Relaxed structures: P42/mnm GeO2(110) on P21/c SrBiO3(10-1)

3 cells of GeO2(110) on 1 of SrBiO3(10-1), with [1-10] along [010]; the film is strained by −1.6% and −1.7% in the plane and +0.8% along its normal. The learned potential PET-MAD placed the film on the substrate, for up to three pairs of terminations. DFT then relaxed up to 6 Å on each side of the interface, with the rest of the substrate held and the rest of the film rigid, and the same atoms of each slab alone.

The interface (16 Bi, 36 Ge, 120 O and 16 Sr atoms), relaxed in r2SCAN+rVV10:
188
Lattice="6.1206 0 0 0 8.4787 0 0 0 56" pbc="T T F"
O 0.703 8.381 7.166
O 0.891 4.292 7.329
O 3.132 2.191 7.499
Sr 5.752 2.084 7.719
Bi 2.608 0.007 7.882
Sr 5.74 6.345 8.021
Bi 2.75 4.156 8.16
O 3.154 6.234 8.238
O 4.709 3.959 9.093
O 4.912 0.44 9.373
O 1.909 0.308 9.9
O 2.045 3.902 10.064
O 0.263 6.437 10.377
Sr 3.413 2.017 10.925
Bi 6.114 4.207 10.981
Sr 2.778 6.349 11.011
Bi 0.009 8.467 10.96
O 5.944 2.007 11.596
O 4.365 7.989 12.082
O 4.231 4.676 12.225
O 1.17 8.041 12.694
O 1.305 4.729 12.837
O 2.805 2.22 13.327
Bi 3.06 0 13.944
Bi 3.06 4.239 13.944
Sr 5.811 6.366 13.866
Sr 0.31 2.113 14.021
O 3.316 6.259 14.56
O 4.816 3.75 15.05
O 4.95 0.437 15.194
O 1.89 3.802 15.662
O 1.756 0.489 15.805
O 0.255 6.46 16.295
Sr 3.37 2.127 16.834
Bi 0 0 16.912
Bi 0 4.239 16.912
Sr 2.75 6.352 16.99
O 5.865 2.019 17.529
O 4.365 7.989 18.019
O 4.231 4.677 18.162
O 1.17 8.042 18.63
O 1.305 4.729 18.774
O 2.805 2.22 19.264
Sr 5.811 6.366 19.803
Bi 3.06 0 19.88
Bi 3.06 4.239 19.88
Sr 0.31 2.113 19.958
O 3.316 6.259 20.497
O 4.816 3.75 20.987
O 4.95 0.437 21.13
O 1.89 3.802 21.599
O 1.756 0.489 21.742
O 0.255 6.46 22.232
Bi 0 0 22.849
Sr 3.37 2.127 22.771
Bi 0 4.239 22.849
Sr 2.75 6.352 22.926
O 5.865 2.019 23.465
O 4.365 7.989 23.955
O 4.231 4.677 24.099
O 1.17 8.042 24.567
O 1.328 4.708 24.676
O 2.867 2.244 25.237
Sr 5.82 6.337 25.728
Bi 3.071 4.263 25.809
Bi 3.093 8.465 25.778
Sr 0.289 2.125 25.936
O 3.264 6.291 26.368
O 5.087 0.121 26.84
O 4.928 3.983 26.88
O 1.947 3.843 27.52
O 1.808 0.406 27.797
O 0.285 6.438 28.192
Bi 6.067 8.45 28.682
O 5.551 1.964 28.838
Bi 6.056 4.253 28.774
Sr 2.77 6.418 28.811
Sr 3.122 2.159 28.876
O 4.288 4.873 29.924
O 4.386 8.019 29.896
O 1.354 7.967 30.614
O 1.467 2.314 30.686
O 1.417 5.101 30.688
Ge 4.424 5.083 31.723
Ge 4.454 7.94 31.748
O 3.305 0.932 31.82
O 5.648 0.908 31.837
O 5.65 3.645 31.831
O 3.241 6.537 31.807
O 5.62 6.505 31.83
Ge 1.409 0.901 31.855
O 3.296 3.623 31.944
Ge 1.423 3.688 31.896
Ge 1.357 6.52 31.883
Ge 4.505 2.278 32.174
O 1.39 5.105 33.134
O 1.397 7.952 33.092
O 1.381 2.276 33.152
O 4.46 5.091 33.778
O 4.456 7.956 33.772
O 4.481 2.273 33.916
O 0.207 0.858 35.048
O 2.595 0.863 35.039
Ge 1.397 2.278 35.044
O 0.205 3.694 35.05
O 2.594 3.691 35.041
Ge 1.399 5.106 35.03
O 0.206 6.525 35.028
O 2.593 6.523 35.028
Ge 4.46 6.519 34.967
Ge 1.402 7.934 35.024
Ge 4.462 0.834 35.086
Ge 4.459 3.728 35.079
O 4.46 2.281 36.261
O 4.46 5.107 36.261
O 4.46 7.933 36.261
O 1.401 2.281 36.951
O 1.401 5.107 36.951
O 1.401 7.933 36.951
Ge 1.4 0.868 38.174
O 3.268 0.864 38.174
O 5.652 0.873 38.171
Ge 4.46 2.281 38.174
Ge 1.4 3.694 38.174
O 3.268 3.69 38.174
O 5.652 3.7 38.171
Ge 4.46 5.107 38.174
Ge 1.4 6.521 38.174
O 3.268 6.516 38.174
O 5.652 6.526 38.171
Ge 4.46 7.933 38.174
O 1.399 2.281 39.396
O 1.399 5.107 39.396
O 1.399 7.933 39.396
O 4.462 2.281 40.086
O 4.462 5.107 40.086
O 4.462 7.933 40.086
O 0.208 0.864 41.309
O 2.591 0.873 41.306
Ge 4.46 0.868 41.309
Ge 1.4 2.281 41.309
O 0.208 3.69 41.309
O 2.591 3.7 41.306
Ge 4.46 3.694 41.309
Ge 1.4 5.107 41.309
O 0.208 6.516 41.309
O 2.591 6.526 41.306
Ge 4.46 6.521 41.309
Ge 1.4 7.933 41.309
O 4.46 2.281 42.531
O 4.46 5.107 42.531
O 4.46 7.933 42.531
O 1.401 2.281 43.221
O 1.401 5.107 43.221
O 1.401 7.933 43.221
Ge 1.399 0.867 44.385
O 3.255 0.868 44.446
O 5.665 0.867 44.443
Ge 1.399 3.694 44.385
O 3.255 3.694 44.446
O 5.665 3.694 44.443
Ge 1.399 6.52 44.385
O 3.255 6.52 44.446
O 5.665 6.52 44.443
Ge 4.46 2.28 44.508
Ge 4.46 5.106 44.508
Ge 4.46 7.933 44.508
O 1.398 2.281 45.634
O 1.398 5.107 45.634
O 1.398 7.933 45.634
O 4.462 2.28 46.386
O 4.462 5.106 46.386
O 4.462 7.932 46.386
Ge 1.401 2.28 47.426
Ge 1.401 5.106 47.426
Ge 1.401 7.933 47.426
O 0.263 0.868 47.734
O 2.54 0.868 47.731
O 0.263 3.694 47.734
O 2.54 3.695 47.731
O 0.263 6.521 47.734
O 2.54 6.521 47.731
Ge 4.462 0.868 47.761
Ge 4.462 3.694 47.761
Ge 4.462 6.52 47.761
O 4.461 2.281 48.849
O 4.461 5.107 48.849
O 4.461 7.934 48.849

The strained slab of P42/mnm GeO2(110) alone (36 Ge and 72 O atoms), relaxed in r2SCAN+rVV10:
108
Lattice="6.1206 0 0 0 8.4787 0 0 0 32" pbc="T T F"
O 1.391 2.285 6.884
O 1.391 5.112 6.884
O 1.388 7.938 6.884
Ge 1.39 0.872 7.965
O 3.308 0.873 8.023
O 5.593 0.872 8.021
Ge 1.391 3.698 7.965
O 3.308 3.699 8.023
O 5.593 3.699 8.021
Ge 1.39 6.525 7.965
O 3.308 6.524 8.023
O 5.593 6.526 8.021
Ge 4.451 2.285 8.312
Ge 4.451 5.112 8.312
Ge 4.45 7.938 8.312
O 1.392 2.286 9.351
O 1.39 5.112 9.351
O 1.389 7.938 9.351
O 4.452 2.285 10.105
O 4.452 5.111 10.105
O 4.451 7.938 10.105
Ge 1.391 2.285 11.221
Ge 1.39 5.111 11.222
Ge 1.39 7.938 11.222
O 0.185 0.872 11.296
O 2.596 0.872 11.295
O 0.185 3.698 11.296
O 2.596 3.698 11.294
O 0.185 6.525 11.296
O 2.596 6.525 11.295
Ge 4.451 0.872 11.353
Ge 4.451 3.698 11.353
Ge 4.451 6.524 11.353
O 4.451 2.285 12.52
O 4.451 5.111 12.52
O 4.451 7.938 12.52
O 1.392 2.285 13.21
O 1.392 5.111 13.21
O 1.392 7.938 13.21
Ge 1.391 0.872 14.433
O 3.259 0.868 14.433
O 5.643 0.877 14.43
Ge 4.451 2.285 14.432
Ge 1.391 3.698 14.433
O 3.259 3.694 14.433
O 5.643 3.704 14.43
Ge 4.451 5.111 14.432
Ge 1.391 6.525 14.433
O 3.259 6.52 14.433
O 5.643 6.53 14.43
Ge 4.451 7.937 14.432
O 1.39 2.285 15.654
O 1.39 5.111 15.654
O 1.39 7.938 15.654
O 4.453 2.285 16.344
O 4.453 5.111 16.344
O 4.453 7.938 16.344
O 0.199 0.868 17.568
O 2.582 0.877 17.565
Ge 4.451 0.872 17.567
Ge 1.391 2.285 17.567
O 0.199 3.694 17.568
O 2.582 3.704 17.565
Ge 4.451 3.698 17.567
Ge 1.391 5.111 17.567
O 0.199 6.52 17.568
O 2.582 6.53 17.565
Ge 4.451 6.525 17.567
Ge 1.391 7.937 17.567
O 4.451 2.285 18.789
O 4.451 5.111 18.789
O 4.451 7.938 18.789
O 1.392 2.285 19.479
O 1.392 5.111 19.479
O 1.392 7.938 19.479
Ge 1.39 0.872 20.644
Ge 1.39 3.698 20.644
Ge 1.39 6.524 20.644
O 3.246 0.872 20.705
O 5.656 0.872 20.701
O 3.246 3.698 20.705
O 5.656 3.698 20.701
O 3.246 6.524 20.705
O 5.656 6.524 20.701
Ge 4.451 2.284 20.766
Ge 4.451 5.111 20.766
Ge 4.451 7.937 20.766
O 1.389 2.285 21.893
O 1.389 5.111 21.893
O 1.389 7.937 21.893
O 4.453 2.284 22.645
O 4.453 5.11 22.645
O 4.453 7.936 22.645
Ge 1.392 2.284 23.685
Ge 1.392 5.111 23.685
Ge 1.392 7.937 23.685
O 0.254 0.872 23.993
O 2.531 0.872 23.99
Ge 4.453 0.872 24.019
O 0.254 3.699 23.993
O 2.531 3.699 23.99
Ge 4.453 3.698 24.019
O 0.254 6.525 23.993
O 2.531 6.525 23.99
Ge 4.453 6.524 24.019
O 4.452 2.285 25.108
O 4.452 5.112 25.108
O 4.452 7.938 25.108

The interface (16 Bi, 36 Ge, 120 O and 16 Sr atoms), relaxed in r2SCAN+rVV10:
188
Lattice="6.1206 0 0 0 8.4787 0 0 0 56" pbc="T T F"
O 4.237 8.45 6.657
O 0.944 8.107 7
Sr 5.795 1.707 7.37
O 2.297 2.08 7.794
Bi 2.766 4.231 7.891
Sr 5.494 6.578 7.881
Bi 2.673 8.473 7.918
O 4.806 3.989 8.193
O 3.13 6.495 8.523
O 4.906 0.515 9.283
O 1.927 0.254 9.941
O 2.175 4.09 9.911
O 0.154 6.453 10.28
Sr 3.383 2.09 10.787
Bi 6.116 0.008 10.88
Bi 0.111 4.245 10.86
Sr 2.767 6.399 10.942
O 5.951 2.029 11.498
O 4.365 7.989 11.976
O 4.231 4.676 12.119
O 1.17 8.041 12.588
O 1.305 4.729 12.731
O 2.805 2.22 13.221
Bi 3.06 0 13.837
Bi 3.06 4.239 13.837
Sr 5.811 6.366 13.76
Sr 0.31 2.113 13.915
O 3.316 6.259 14.454
O 4.816 3.75 14.944
O 4.95 0.437 15.088
O 1.89 3.802 15.556
O 1.756 0.489 15.699
O 0.255 6.46 16.189
Sr 3.37 2.127 16.728
Bi 0 0 16.806
Bi 0 4.239 16.806
Sr 2.75 6.352 16.884
O 5.865 2.019 17.422
O 4.365 7.989 17.913
O 4.231 4.677 18.056
O 1.17 8.042 18.524
O 1.305 4.729 18.667
O 2.805 2.22 19.157
Sr 5.811 6.366 19.697
Bi 3.06 0 19.774
Bi 3.06 4.239 19.774
Sr 0.31 2.113 19.852
O 3.316 6.259 20.391
O 4.816 3.75 20.881
O 4.95 0.437 21.024
O 1.89 3.802 21.492
O 1.756 0.489 21.636
O 0.255 6.46 22.126
Bi 0 0 22.742
Sr 3.37 2.127 22.665
Bi 0 4.239 22.742
Sr 2.75 6.352 22.82
O 5.865 2.019 23.359
O 4.365 7.989 23.849
O 4.231 4.677 23.992
O 1.433 4.695 24.493
O 1.17 8.042 24.461
O 2.92 2.176 25.146
Sr 5.888 6.266 25.582
Bi 3.099 4.203 25.714
Bi 3.179 8.41 25.738
Sr 0.362 1.932 25.768
O 5.145 3.919 26.346
O 3.259 6.22 26.32
O 5.218 8.427 26.726
O 1.692 3.563 27.319
O 1.877 0.256 28.084
O 0.392 6.101 28.098
Bi 5.947 4.116 28.337
O 5.521 2.067 28.48
Bi 6.012 8.449 28.66
O 4.055 4.512 28.771
Sr 2.725 6.361 28.801
Sr 2.978 2.387 29.178
O 1.012 3.854 30.157
O 3.809 0.932 31.14
O 3.789 6.59 31.107
O 3.813 3.707 31.217
Ge 0.781 3.77 31.906
O 1.925 2.302 32.248
O 5.742 2.318 32.234
O 5.724 5.204 32.217
O 1.928 5.206 32.309
Ge 3.824 5.165 32.284
O 1.894 7.993 32.255
Ge 3.817 7.989 32.262
O 5.733 7.997 32.265
Ge 3.845 2.33 32.375
Ge 0.76 0.949 32.612
Ge 0.752 6.564 32.617
O 3.834 0.912 33.611
O 3.846 3.76 33.637
O 3.839 6.587 33.585
O 0.746 3.754 34.319
O 0.759 0.913 34.376
O 0.754 6.602 34.379
Ge 3.822 0.93 35.538
Ge 0.761 2.391 35.546
Ge 3.823 3.758 35.512
Ge 0.762 5.122 35.546
O 2.627 5.183 35.548
Ge 3.826 6.582 35.515
O 2.623 7.993 35.538
O 5.021 7.998 35.547
O 2.627 2.334 35.553
O 5.017 2.334 35.553
O 5.018 5.178 35.553
Ge 0.761 7.996 35.651
O 0.764 0.93 36.78
O 0.764 3.756 36.78
O 0.764 6.583 36.78
O 3.826 0.93 37.47
O 3.826 3.756 37.47
O 3.826 6.583 37.47
Ge 0.764 0.93 38.693
O 1.956 2.349 38.69
Ge 3.824 2.343 38.693
O 5.693 2.339 38.693
Ge 0.764 3.756 38.693
O 1.956 5.175 38.69
Ge 3.824 5.17 38.693
O 5.693 5.165 38.693
Ge 0.764 6.582 38.693
O 1.956 8.001 38.69
Ge 3.824 7.996 38.693
O 5.693 7.991 38.693
O 3.824 0.93 39.915
O 3.824 3.756 39.915
O 3.824 6.583 39.915
O 0.766 0.93 40.605
O 0.766 3.756 40.605
O 0.766 6.583 40.605
Ge 3.824 0.93 41.828
Ge 0.764 2.343 41.828
O 2.632 2.339 41.828
O 5.016 2.349 41.825
Ge 3.824 3.756 41.828
Ge 0.764 5.17 41.828
O 2.632 5.165 41.828
O 5.016 5.175 41.825
Ge 3.824 6.582 41.828
Ge 0.764 7.996 41.828
O 2.632 7.991 41.828
O 5.016 8.001 41.825
O 0.764 0.93 43.05
O 0.764 3.756 43.05
O 0.764 6.583 43.05
O 3.826 0.93 43.74
O 3.826 3.756 43.74
O 3.826 6.583 43.74
Ge 3.824 2.343 44.904
Ge 3.824 5.169 44.904
Ge 3.824 7.995 44.904
Ge 0.764 0.929 45.027
O 1.969 2.343 44.962
O 5.679 2.343 44.965
Ge 0.764 3.756 45.027
O 1.969 5.169 44.962
O 5.679 5.169 44.965
Ge 0.764 6.582 45.027
O 1.969 7.995 44.962
O 5.679 7.995 44.965
O 3.822 0.93 46.153
O 3.822 3.756 46.153
O 3.822 6.582 46.153
O 0.766 0.929 46.905
O 0.766 3.755 46.905
O 0.766 6.582 46.905
Ge 3.826 0.929 47.945
Ge 3.826 3.756 47.945
Ge 3.826 6.582 47.945
Ge 0.766 2.343 48.28
O 2.688 2.344 48.253
O 4.964 2.344 48.251
Ge 0.766 5.17 48.28
O 2.688 5.17 48.253
O 4.964 5.17 48.251
Ge 0.766 7.996 48.28
O 2.688 7.996 48.253
O 4.964 7.996 48.251
O 0.765 0.93 49.368
O 0.765 3.757 49.368
O 0.765 6.583 49.368
